Relaxed structures from a DFT study of the (31-42) twin boundary in hcp Zr

They can include metastable forms and reference structures, such as a clean host or a free molecule. Learned potentials proposed many of the starting structures, and made any amorphous part.

One form of the boundary (Zr70), relaxed in r2SCAN:
70
Lattice="7.626 0 0 -0.6593 8.2614 0 0 0 26.1225" pbc="T T T"
Zr 5.799 4.942 0.35
Zr 3.729 7.431 0.917
Zr 6.833 7.973 0.935
Zr 5.411 2.072 1.549
Zr 2.285 1.506 1.857
Zr 0.232 3.891 2.426
Zr 3.36 4.562 2.366
Zr 1.299 6.83 2.963
Zr 5.797 6.287 3.354
Zr 4.368 0.332 3.865
Zr 7.518 1.135 3.947
Zr 5.406 3.336 4.478
Zr 2.41 2.843 4.886
Zr 0.222 4.969 5.239
Zr 3.412 5.9 5.514
Zr 1.319 8.123 5.83
Zr 6.121 7.517 6.416
Zr 4.528 1.027 6.706
Zr 0.046 2.357 7.176
Zr 5.69 4.698 7.35
Zr 1.036 5.661 7.778
Zr 3.098 3.434 8.02
Zr 2.075 0.688 8.812
Zr 3.658 6.606 8.907
Zr 5.514 1.358 9.288
Zr 6.634 7.089 9.474
Zr 1.093 4.124 10.209
Zr 5.52 4.225 10.251
Zr 0.239 1.389 11.154
Zr 3.218 2.151 11.239
Zr 1.568 7.235 11.403
Zr 4.657 7.873 11.839
Zr 3.624 5.048 12.459
Zr 6.765 5.705 12.628
Zr 5.677 2.65 13.019
Zr 1.167 3.319 13.411
Zr 0.133 0.289 13.996
Zr 3.238 0.83 13.978
Zr 1.555 6.189 14.61
Zr 4.681 6.755 14.918
Zr 3.607 3.699 15.427
Zr 6.734 4.37 15.488
Zr 5.667 1.431 16.024
Zr 1.17 1.975 16.415
Zr 2.599 7.929 16.926
Zr -0.552 7.126 17.008
Zr 1.561 4.925 17.54
Zr 4.557 5.419 17.947
Zr 6.744 3.292 18.301
Zr 3.555 2.361 18.575
Zr 5.647 0.139 18.891
Zr 0.845 0.744 19.478
Zr 2.439 7.234 19.767
Zr 6.92 5.905 20.237
Zr 1.276 3.563 20.412
Zr 5.93 2.601 20.839
Zr 3.869 4.828 21.081
Zr 4.892 7.573 21.874
Zr 3.308 1.655 21.968
Zr 1.453 6.903 22.35
Zr 0.333 1.172 22.536
Zr 1.447 4.037 23.312
Zr 5.873 4.138 23.27
Zr 6.727 6.873 24.215
Zr 3.749 6.11 24.3
Zr 5.399 1.026 24.464
Zr 2.309 0.389 24.9
Zr 3.343 3.214 25.521
Zr 0.202 2.556 25.689
Zr 1.289 5.611 26.08

One form of the boundary (Zr74), relaxed in r2SCAN:
74
Lattice="7.626 0 0 -0.6593 8.2614 0 0 0 27.6366" pbc="T T T"
Zr 0.239 7.398 0.328
Zr 4.758 6.835 0.655
Zr 6.481 1.563 1.231
Zr 3.296 0.903 1.283
Zr 4.402 3.881 1.807
Zr 1.312 3.327 2.15
Zr 6.818 5.637 2.7
Zr 2.342 6.44 2.771
Zr 0.884 0.368 3.33
Zr 4.875 8.126 3.727
Zr 3.336 1.968 4.067
Zr 6.551 2.929 4.336
Zr 4.428 5.159 4.666
Zr 1.641 4.539 5.248
Zr 6.983 6.272 5.529
Zr 2.525 7.647 6.021
Zr 1.206 1.743 6.216
Zr 4.182 2.707 6.578
Zr 6.241 0.454 6.866
Zr 4.571 5.972 7.668
Zr 6.778 3.606 7.804
Zr 0.316 6.672 8.078
Zr 2.141 4.136 8.34
Zr 4.247 1.264 9.035
Zr 1.06 1.245 9.122
Zr 2.666 6.783 9.923
Zr 5.688 7.493 10.118
Zr 4.662 4.363 10.333
Zr 0.132 4.981 10.643
Zr 6.717 2.152 11.226
Zr 2.246 2.77 11.527
Zr 0.517 7.97 11.958
Zr 4.272 0.423 12.187
Zr 2.573 5.673 12.742
Zr 5.712 6.169 12.927
Zr 4.667 3.224 13.532
Zr 0.154 3.875 13.648
Zr 6.728 0.864 14.146
Zr 2.209 1.426 14.473
Zr 0.486 6.698 15.049
Zr 3.671 7.359 15.101
Zr 2.565 4.381 15.626
Zr 5.655 4.934 15.969
Zr 0.149 2.624 16.519
Zr 4.625 1.821 16.59
Zr 6.083 7.893 17.148
Zr 2.091 0.136 17.546
Zr 3.631 6.294 17.885
Zr 0.416 5.333 18.154
Zr 2.538 3.103 18.484
Zr 5.326 3.723 19.066
Zr -0.016 1.989 19.347
Zr 4.442 0.614 19.839
Zr 5.761 6.519 20.034
Zr 2.785 5.555 20.396
Zr 0.726 7.807 20.684
Zr 2.396 2.289 21.486
Zr 0.189 4.655 21.622
Zr 6.65 1.59 21.897
Zr 4.826 4.126 22.159
Zr 2.72 6.997 22.853
Zr 5.907 7.017 22.94
Zr 4.3 1.478 23.741
Zr 1.279 0.768 23.937
Zr 2.305 3.898 24.151
Zr 6.835 3.281 24.462
Zr 0.25 6.11 25.044
Zr 4.721 5.491 25.345
Zr 6.45 0.291 25.776
Zr 2.694 7.838 26.006
Zr 4.393 2.589 26.56
Zr 1.255 2.092 26.745
Zr 2.3 5.038 27.35
Zr 6.813 4.387 27.466

One form of the boundary (Zr138), relaxed in r2SCAN:
138
Lattice="8.2853 -8.2614 0 6.9667 8.2614 0 0 0 25.9045" pbc="T T T"
Zr 8.207 -0.976 0.638
Zr 11.303 -0.484 0.592
Zr 3.606 -0.424 0.571
Zr 7.477 7.258 0.72
Zr 9.169 1.999 1.228
Zr 9.872 -6.235 1.281
Zr 13.727 1.335 1.427
Zr 6.071 1.388 1.498
Zr 7.831 -3.908 2.018
Zr 4.654 -4.521 2.062
Zr 3.975 3.881 2.091
Zr 7.157 4.33 2.191
Zr 5.767 -1.599 2.553
Zr 13.362 -1.405 2.999
Zr 2.69 -2.19 3.083
Zr 10.266 -2.232 3.168
Zr 11.264 0.921 3.392
Zr 0.727 0.164 3.518
Zr 8.177 0.189 3.484
Zr 3.715 0.999 3.468
Zr 6.665 -5.714 4.401
Zr 9.283 2.982 4.511
Zr 6.233 2.469 4.704
Zr 9.779 -5.451 4.75
Zr 4.761 -3.415 4.848
Zr 4.034 4.66 4.856
Zr 7.291 5.534 5.037
Zr 7.889 -2.739 5.08
Zr 5.647 -0.446 5.44
Zr 2.587 -0.383 5.942
Zr 14.412 0.025 5.908
Zr 11.267 -0.606 5.97
Zr 8.408 0.198 6.304
Zr 9.683 4.952 6.943
Zr 10.302 -3.288 6.993
Zr 11.58 2.477 6.992
Zr 3.949 2.484 7.063
Zr 4.989 5.79 7.287
Zr 7.732 -4.959 7.405
Zr 5.724 -2.605 7.405
Zr 7.17 3.387 7.633
Zr 6.121 0.659 8.329
Zr 13.581 0.62 8.504
Zr 1.499 1.265 8.48
Zr 9.272 1.345 8.748
Zr 7.541 6.439 8.699
Zr 8.174 -1.839 8.888
Zr 3.576 -1.033 9.042
Zr 11.131 -1.165 9.193
Zr 10.155 -4.167 9.823
Zr 9.542 4.248 9.797
Zr 5.068 4.461 9.821
Zr 5.786 -3.927 9.862
Zr 4.007 1.614 10.517
Zr 11.644 1.567 10.641
Zr 7.778 -6.035 10.782
Zr 7.116 2.274 10.756
Zr 6.029 -0.832 11.082
Zr 13.678 -0.846 11.191
Zr 1.524 -0.189 11.345
Zr 9.125 -0.203 11.501
Zr 8.157 -3.131 12.025
Zr 7.484 5.176 11.977
Zr 11.264 -2.482 12.229
Zr 3.642 -2.412 12.201
Zr 9.507 2.788 12.63
Zr 10.17 -5.549 12.725
Zr 5.693 -4.862 12.945
Zr 4.999 3.419 12.882
Zr 11.646 0.424 13.523
Zr 3.949 0.484 13.544
Zr 7.045 0.976 13.59
Zr 7.775 -7.258 13.672
Zr 6.083 -1.999 14.181
Zr 5.38 6.235 14.233
Zr 1.525 -1.335 14.38
Zr 9.181 -1.388 14.451
Zr 11.277 -3.881 15.043
Zr 7.421 3.908 14.97
Zr 10.598 4.521 15.015
Zr 8.095 -4.33 15.143
Zr 9.485 1.599 15.505
Zr 1.89 1.405 15.951
Zr 12.562 2.19 16.035
Zr 4.986 2.232 16.121
Zr 3.988 -0.921 16.344
Zr 11.537 -0.999 16.42
Zr 7.075 -0.189 16.436
Zr 14.525 -0.164 16.47
Zr 8.587 5.714 17.353
Zr 5.969 -2.982 17.463
Zr 9.019 -2.469 17.657
Zr 5.473 5.451 17.702
Zr 11.218 -4.66 17.808
Zr 10.491 3.415 17.8
Zr 7.961 -5.534 17.989
Zr 7.363 2.739 18.032
Zr 9.605 0.446 18.392
Zr 0.84 -0.025 18.86
Zr 12.665 0.383 18.894
Zr 3.985 0.606 18.922
Zr 6.844 -0.198 19.256
Zr 5.569 -4.952 19.895
Zr 3.672 -2.477 19.944
Zr 4.95 3.288 19.945
Zr 11.303 -2.484 20.016
Zr 10.263 -5.79 20.239
Zr 9.528 2.605 20.358
Zr 7.52 4.959 20.358
Zr 8.082 -3.387 20.586
Zr 9.131 -0.659 21.281
Zr 13.753 -1.265 21.432
Zr 1.671 -0.62 21.456
Zr 7.711 -6.439 21.651
Zr 5.98 -1.345 21.7
Zr 7.078 1.839 21.841
Zr 11.676 1.033 21.994
Zr 4.121 1.165 22.145
Zr 5.71 -4.248 22.749
Zr 10.184 -4.461 22.773
Zr 9.466 3.927 22.814
Zr 5.097 4.167 22.776
Zr 11.245 -1.614 23.469
Zr 3.608 -1.567 23.593
Zr 8.136 -2.274 23.708
Zr 7.474 6.035 23.734
Zr 9.223 0.832 24.034
Zr 1.574 0.846 24.143
Zr 13.728 0.189 24.298
Zr 6.127 0.203 24.453
Zr 7.768 -5.176 24.929
Zr 7.095 3.131 24.977
Zr 11.61 2.412 25.153
Zr 3.988 2.482 25.182
Zr 5.745 -2.788 25.582
Zr 5.082 5.549 25.677
Zr 10.253 -3.419 25.834
Zr 9.559 4.862 25.897

One form of the boundary (Zr70), relaxed in r2SCAN:
70
Lattice="7.626 0 0 -0.6593 8.2614 0 0 0 26.1222" pbc="T T T"
Zr 0.842 7.874 0.428
Zr 5.379 7.235 0.864
Zr 7.03 2.152 1.028
Zr 4.051 1.388 1.112
Zr 1.705 4.226 2.014
Zr 4.904 4.122 2.059
Zr 2.819 7.089 2.793
Zr 1.701 1.36 2.978
Zr -0.156 6.606 3.36
Zr 5.886 0.689 3.454
Zr 6.91 3.434 4.247
Zr 4.85 5.661 4.488
Zr 1.878 4.697 4.915
Zr 3.86 2.356 5.092
Zr 0.715 1.026 5.559
Zr 2.309 7.516 5.851
Zr 5.134 8.122 6.437
Zr -0.399 5.898 6.752
Zr 4.037 4.968 7.026
Zr 6.224 2.841 7.382
Zr 1.596 3.334 7.786
Zr 3.708 1.132 8.32
Zr 0.558 0.33 8.4
Zr 1.986 6.284 8.913
Zr 5.115 6.828 9.303
Zr 4.048 3.889 9.84
Zr 7.176 4.56 9.901
Zr 6.101 1.504 10.409
Zr 1.601 2.071 10.717
Zr -0.082 7.43 11.35
Zr 3.023 7.971 11.331
Zr 1.988 4.94 11.917
Zr 5.104 5.611 12.309
Zr 4.017 2.555 12.699
Zr 7.158 3.213 12.868
Zr 6.125 0.388 13.489
Zr 1.587 1.027 13.925
Zr -0.063 6.109 14.089
Zr 2.916 6.874 14.173
Zr 5.261 4.035 15.075
Zr 2.063 4.14 15.12
Zr 4.147 1.172 15.854
Zr 5.266 6.901 16.04
Zr 7.123 1.655 16.421
Zr 1.081 7.572 16.515
Zr 0.056 4.827 17.308
Zr 2.117 2.6 17.549
Zr 5.088 3.564 17.976
Zr 3.107 5.906 18.153
Zr 6.252 7.235 18.62
Zr 4.657 0.745 18.912
Zr 1.833 0.14 19.498
Zr 7.366 2.363 19.813
Zr 2.93 3.293 20.087
Zr 0.742 5.42 20.443
Zr 5.371 4.927 20.847
Zr 3.259 7.129 21.381
Zr 6.408 7.931 21.462
Zr 4.981 1.977 21.974
Zr 1.851 1.434 22.364
Zr 2.919 4.373 22.901
Zr -0.209 3.702 22.962
Zr 0.865 6.758 23.47
Zr 5.366 6.19 23.778
Zr 3.943 0.291 24.392
Zr 7.049 0.832 24.411
Zr 4.978 3.321 24.979
Zr 1.863 2.651 25.37
Zr 2.95 5.706 25.761
Zr -0.191 5.049 25.929

One form of the boundary (Zr138), relaxed in r2SCAN:
138
Lattice="15.2519 0 0 -0.6593 8.2614 0 0 0 25.9282" pbc="T T T"
Zr 13.025 0.397 0.49
Zr 2.239 0.109 0.588
Zr 5.459 0.248 0.678
Zr 9.218 8.254 0.722
Zr 3.17 3.067 1.274
Zr 10.901 3.048 1.359
Zr 0.228 2.366 1.522
Zr 7.87 2.225 1.728
Zr 1.315 5.52 1.717
Zr 5.621 4.816 2.008
Zr 8.773 5.321 1.974
Zr 13.433 4.735 2.127
Zr 14.41 7.499 2.745
Zr 6.822 7.509 3.034
Zr 13.088 1.503 3.08
Zr 5.271 1.719 3.103
Zr 11.176 6.644 3.296
Zr 2.297 0.865 3.451
Zr 3.653 6.68 3.456
Zr 10.07 0.929 3.558
Zr 0.379 4.305 4.15
Zr 3.265 3.583 4.458
Zr 9.801 3.857 4.537
Zr 6.42 4.126 4.628
Zr 12.81 3.537 5.025
Zr -0.075 1.38 5.418
Zr 7.602 1.369 5.416
Zr 4.361 0.717 5.571
Zr 13.489 6.484 5.592
Zr 12.117 0.518 5.655
Zr 8.809 6.98 5.735
Zr 1.293 7.069 5.851
Zr 5.665 6.682 6.065
Zr 0.162 4.346 6.944
Zr 8.02 4.284 6.989
Zr 11 5.119 7.03
Zr 3.293 5.035 7.057
Zr 10.005 1.95 7.275
Zr 2.297 1.853 7.373
Zr 5.428 2.724 7.571
Zr 13.045 2.472 7.902
Zr 15.049 0.032 8.234
Zr 7.523 0.274 8.408
Zr 3.691 7.934 8.351
Zr 11.19 7.906 8.411
Zr 13.389 5.417 8.994
Zr 5.738 5.521 9.024
Zr 1.251 6.103 9.22
Zr 8.822 6.146 9.238
Zr 0.265 3.052 9.717
Zr 7.774 3.171 9.83
Zr 3.339 3.663 9.904
Zr 10.874 3.656 9.886
Zr 2.254 0.726 10.46
Zr 9.906 0.706 10.531
Zr 5.384 1.388 10.717
Zr 13.072 1.308 10.759
Zr 11.279 6.534 11.166
Zr 3.645 6.587 11.238
Zr 14.416 7.189 11.364
Zr 6.752 7.248 11.459
Zr 13.402 4.271 11.899
Zr 5.767 4.324 12.07
Zr 1.268 4.854 12.231
Zr 8.844 4.988 12.318
Zr 0.204 1.831 12.647
Zr 7.761 1.876 12.686
Zr 10.882 2.515 12.789
Zr 3.317 2.479 12.933
Zr 1.568 7.865 13.454
Zr 9.134 8.013 13.642
Zr 12.354 8.152 13.552
Zr 5.375 0.008 13.686
Zr 11.423 5.194 14.238
Zr 3.692 5.213 14.323
Zr 14.364 5.895 14.486
Zr 13.277 2.741 14.681
Zr 6.722 6.037 14.692
Zr 5.819 2.94 14.939
Zr 8.972 3.446 14.972
Zr 1.159 3.526 15.091
Zr 0.183 0.762 15.709
Zr 7.771 0.753 15.998
Zr 1.504 6.759 16.044
Zr 9.321 6.543 16.067
Zr 3.416 1.618 16.26
Zr 10.94 1.582 16.42
Zr 12.295 7.397 16.415
Zr 4.522 7.333 16.523
Zr 14.213 3.956 17.114
Zr 11.328 4.678 17.423
Zr 4.791 4.405 17.501
Zr 8.173 4.136 17.592
Zr 1.783 4.724 17.989
Zr 6.991 6.892 18.38
Zr 14.668 6.882 18.383
Zr 10.231 7.545 18.535
Zr 1.104 1.777 18.556
Zr 2.476 7.743 18.619
Zr 5.783 1.282 18.699
Zr 13.3 1.192 18.815
Zr 8.928 1.579 19.029
Zr 14.431 3.916 19.908
Zr 3.592 3.142 19.995
Zr 11.299 3.226 20.021
Zr 6.573 3.977 19.953
Zr 4.588 6.312 20.239
Zr 12.296 6.409 20.337
Zr 9.164 5.537 20.535
Zr 1.547 5.79 20.866
Zr -0.457 8.229 21.198
Zr 10.902 0.327 21.315
Zr 3.402 0.356 21.375
Zr 7.07 7.987 21.372
Zr 8.855 2.74 21.989
Zr 1.203 2.844 21.958
Zr 5.77 2.116 22.202
Zr 13.342 2.158 22.184
Zr 14.328 5.21 22.681
Zr 6.818 5.09 22.794
Zr 3.719 4.606 22.851
Zr 11.254 4.598 22.868
Zr 12.338 7.535 23.424
Zr 4.687 7.555 23.496
Zr 9.209 6.874 23.681
Zr 1.521 6.954 23.723
Zr 3.314 1.727 24.13
Zr 10.947 1.674 24.202
Zr 0.177 1.073 24.328
Zr 7.84 1.013 24.423
Zr 1.19 3.99 24.863
Zr 8.825 3.937 25.034
Zr 13.324 3.407 25.195
Zr 5.749 3.273 25.282
Zr 14.389 6.43 25.611
Zr 6.832 6.385 25.65
Zr 3.711 5.746 25.753
Zr 11.275 5.782 25.897

The cleaved cell (Zr138, net moment 0.1 μB), relaxed in r2SCAN:
138
Lattice="15.2519 0 0 -0.6593 8.2614 0 0 0 38.9282" pbc="T T F"
Zr 0.181 4.58 6.892
Zr 7.758 4.537 6.971
Zr 10.952 4.812 7.033
Zr 3.399 4.814 7.104
Zr 2.171 2.111 7.468
Zr 9.743 2.074 7.491
Zr 12.933 2.584 7.695
Zr 5.321 2.549 7.784
Zr 11.188 7.86 8.226
Zr 3.588 7.862 8.267
Zr 15.017 0.138 8.372
Zr 7.327 0.112 8.455
Zr 13.367 5.454 8.841
Zr 5.753 5.419 8.98
Zr 1.198 6.163 9.193
Zr 8.785 6.166 9.196
Zr 0.191 3.15 9.549
Zr 7.801 3.12 9.672
Zr 10.915 3.724 9.84
Zr 3.321 3.718 9.942
Zr 2.241 0.825 10.317
Zr 9.842 0.774 10.34
Zr 13.014 1.33 10.536
Zr 5.378 1.35 10.661
Zr 11.212 6.652 11.09
Zr 3.622 6.668 11.153
Zr 14.38 7.207 11.287
Zr 6.745 7.231 11.432
Zr 13.39 4.294 11.811
Zr 5.755 4.313 12.014
Zr 1.237 4.86 12.155
Zr 8.82 4.955 12.21
Zr 0.157 1.87 12.49
Zr 7.76 1.868 12.623
Zr 10.887 2.499 12.695
Zr 3.293 2.448 12.908
Zr 1.523 7.872 13.319
Zr 9.157 7.999 13.521
Zr 12.351 8.227 13.462
Zr 5.338 0.012 13.648
Zr 11.402 5.251 14.08
Zr 3.683 5.225 14.213
Zr 14.351 5.921 14.408
Zr 13.275 2.804 14.601
Zr 6.734 6.038 14.614
Zr 5.823 2.962 14.875
Zr 8.985 3.471 14.883
Zr 1.15 3.553 15.003
Zr 0.193 0.795 15.56
Zr 7.779 0.757 15.892
Zr 9.334 6.566 15.979
Zr 1.503 6.787 15.952
Zr 3.426 1.618 16.18
Zr 10.953 1.587 16.312
Zr 12.32 7.422 16.321
Zr 4.53 7.314 16.459
Zr 14.224 3.974 17.04
Zr 11.338 4.692 17.292
Zr 4.786 4.397 17.439
Zr 8.186 4.146 17.495
Zr 1.781 4.741 17.911
Zr 6.988 6.888 18.303
Zr 14.672 6.891 18.3
Zr 1.097 1.771 18.448
Zr 10.259 7.533 18.441
Zr 2.478 7.747 18.548
Zr 5.788 1.28 18.623
Zr 13.303 1.206 18.738
Zr 8.957 1.586 18.911
Zr 14.479 3.936 19.837
Zr 3.56 3.148 19.917
Zr 11.321 3.263 19.908
Zr 6.571 3.967 19.855
Zr 4.579 6.299 20.163
Zr 12.327 6.429 20.269
Zr 9.168 5.547 20.432
Zr 1.554 5.822 20.823
Zr 0.228 0.01 21.101
Zr 10.918 0.357 21.196
Zr 7.044 8.051 21.235
Zr 3.416 0.388 21.295
Zr 8.856 2.74 21.853
Zr 1.209 2.866 21.944
Zr 13.35 2.185 22.079
Zr 5.742 2.154 22.169
Zr 6.829 5.16 22.621
Zr 14.339 5.251 22.627
Zr 3.718 4.618 22.818
Zr 11.255 4.639 22.752
Zr 12.377 7.566 23.339
Zr 4.687 7.532 23.395
Zr 9.208 6.963 23.566
Zr 1.505 7.01 23.659
Zr 3.289 1.728 24.129
Zr 10.962 1.702 24.106
Zr 0.17 1.094 24.322
Zr 7.83 1.067 24.316
Zr 8.861 4.048 24.833
Zr 1.246 4.073 24.84
Zr 5.72 3.482 25.109
Zr 13.354 3.476 25.076
Zr 6.795 6.426 25.587
Zr 14.406 6.433 25.671
Zr 11.285 5.834 25.767
Zr 3.651 5.866 25.841
Zr 12.998 0.544 26.332
Zr 5.392 0.572 26.326
Zr 2.252 0.003 26.58
Zr 9.214 8.23 26.55
Zr 10.913 2.93 27.086
Zr 3.285 2.98 27.145
Zr 0.154 2.387 27.271
Zr 7.796 2.398 27.322
Zr 8.884 5.308 27.833
Zr 1.27 5.339 27.864
Zr 5.735 4.825 28.123
Zr 13.305 4.765 28.092
Zr 6.809 7.732 28.553
Zr 14.463 7.689 28.648
Zr 11.301 7.119 28.825
Zr 3.673 7.135 28.852
Zr 5.351 1.897 29.244
Zr 13.032 1.837 29.278
Zr 2.274 1.187 29.573
Zr 9.933 1.219 29.587
Zr 3.31 4.125 30.083
Zr 10.843 4.207 30.094
Zr 0.177 3.609 30.202
Zr 7.704 3.61 30.224
Zr 8.749 6.559 30.664
Zr 1.3 6.582 30.787
Zr 13.249 5.981 30.933
Zr 5.63 6.123 30.98
Zr 7.549 0.566 31.383
Zr 4.318 0.34 31.539
Zr 14.946 0.707 31.486
Zr 11.915 0.188 31.618
Zr 13.086 2.992 32.037

The cleaved cell (Zr138, net moment 2.7 μB), relaxed in r2SCAN:
138
Lattice="15.2519 0 0 -0.6593 8.2614 0 0 0 38.9282" pbc="T T F"
Zr 9.83 3.46 6.831
Zr 12.976 3.668 6.973
Zr 5.672 3.756 6.995
Zr 11.865 0.936 7.338
Zr 4.299 0.975 7.464
Zr 15.009 1.421 7.603
Zr 7.436 1.453 7.636
Zr 13.282 6.804 8.089
Zr 5.667 6.684 8.178
Zr 8.829 7.222 8.294
Zr 1.189 7.349 8.333
Zr 0.124 4.36 8.764
Zr 7.907 4.298 8.908
Zr 3.318 4.919 8.933
Zr 10.916 5.053 9.088
Zr 2.288 1.98 9.467
Zr 9.915 1.969 9.472
Zr 13.028 2.546 9.764
Zr 5.411 2.604 9.804
Zr 3.692 7.884 10.217
Zr 11.292 7.936 10.223
Zr 7.478 0.191 10.486
Zr 15.118 0.19 10.495
Zr 13.378 5.506 10.947
Zr 5.684 5.521 11.047
Zr 1.295 6.05 11.2
Zr 8.835 6.085 11.262
Zr 0.199 3.153 11.711
Zr 7.826 3.134 11.875
Zr 3.315 3.698 11.983
Zr 10.923 3.667 11.958
Zr 2.295 0.723 12.466
Zr 9.89 0.673 12.526
Zr 13.02 1.313 12.718
Zr 5.404 1.323 12.765
Zr 11.302 6.569 13.142
Zr 3.668 6.604 13.263
Zr 14.462 7.146 13.417
Zr 6.785 7.205 13.543
Zr 13.419 4.266 13.922
Zr 5.785 4.293 14.064
Zr 1.288 4.841 14.268
Zr 8.873 4.978 14.36
Zr 0.216 1.826 14.574
Zr 7.787 1.863 14.721
Zr 10.896 2.488 14.817
Zr 3.34 2.439 14.987
Zr 1.572 7.869 15.471
Zr 12.386 8.143 15.56
Zr 9.181 7.997 15.664
Zr 4.715 8.245 15.745
Zr 11.453 5.186 16.238
Zr 3.712 5.186 16.337
Zr 14.39 5.859 16.546
Zr 13.303 2.72 16.691
Zr 6.755 6.006 16.711
Zr 5.854 2.923 16.977
Zr 9.01 3.418 17.006
Zr 1.175 3.483 17.092
Zr 0.207 0.737 17.694
Zr 7.79 0.714 18.012
Zr 9.351 6.518 18.085
Zr 1.536 6.741 18.065
Zr 3.449 1.581 18.285
Zr 10.972 1.555 18.442
Zr 12.327 7.383 18.428
Zr 4.546 7.28 18.557
Zr 14.242 3.899 19.143
Zr 11.366 4.654 19.423
Zr 4.8 4.363 19.538
Zr 8.211 4.098 19.608
Zr 1.793 4.68 20.01
Zr 7.007 6.844 20.4
Zr 14.685 6.837 20.408
Zr 1.125 1.717 20.574
Zr 10.271 7.5 20.552
Zr 5.801 1.236 20.726
Zr 2.502 7.686 20.656
Zr 13.328 1.154 20.861
Zr 8.972 1.545 21.031
Zr 14.489 3.887 21.935
Zr 3.594 3.102 22.022
Zr 11.339 3.218 22.028
Zr 6.598 3.918 21.958
Zr 4.61 6.25 22.282
Zr 12.324 6.386 22.386
Zr 9.182 5.51 22.542
Zr 1.578 5.758 22.924
Zr -0.426 8.212 23.233
Zr 10.939 0.328 23.311
Zr 7.076 8.005 23.348
Zr 3.431 0.324 23.399
Zr 8.875 2.713 23.983
Zr 1.228 2.805 24.024
Zr 13.371 2.148 24.213
Zr 5.762 2.094 24.268
Zr 6.842 5.111 24.734
Zr 14.359 5.213 24.712
Zr 3.728 4.548 24.929
Zr 11.277 4.581 24.895
Zr 4.719 7.459 25.504
Zr 12.372 7.524 25.46
Zr 9.216 6.89 25.648
Zr 1.535 6.946 25.784
Zr 10.958 1.643 26.223
Zr 3.314 1.651 26.228
Zr 0.191 1.037 26.4
Zr 7.835 0.992 26.387
Zr 1.239 4.013 26.909
Zr 8.87 4 26.985
Zr 13.357 3.463 27.149
Zr 5.741 3.427 27.185
Zr 6.857 6.356 27.735
Zr 14.374 6.403 27.76
Zr 3.676 5.8 27.944
Zr 11.259 5.857 27.959
Zr 5.442 0.48 28.441
Zr 13.035 0.545 28.47
Zr 1.622 8.246 28.712
Zr 9.249 8.157 28.7
Zr 3.311 2.887 29.183
Zr 10.946 2.942 29.15
Zr 7.866 2.204 29.412
Zr 0.22 2.292 29.438
Zr 1.191 5.383 29.853
Zr 8.857 5.155 29.951
Zr 5.724 4.628 30.117
Zr 13.415 4.601 30.176
Zr 6.83 7.608 30.645
Zr 14.32 7.575 30.648
Zr 3.637 7.061 30.814
Zr 11.235 7.096 30.809
Zr 13.107 1.625 31.334
Zr 5.287 1.71 31.315
Zr 9.864 1.339 31.386
Zr 2.221 1.199 31.605
Zr 3.353 3.972 31.974
Zr 0.312 3.675 32.097
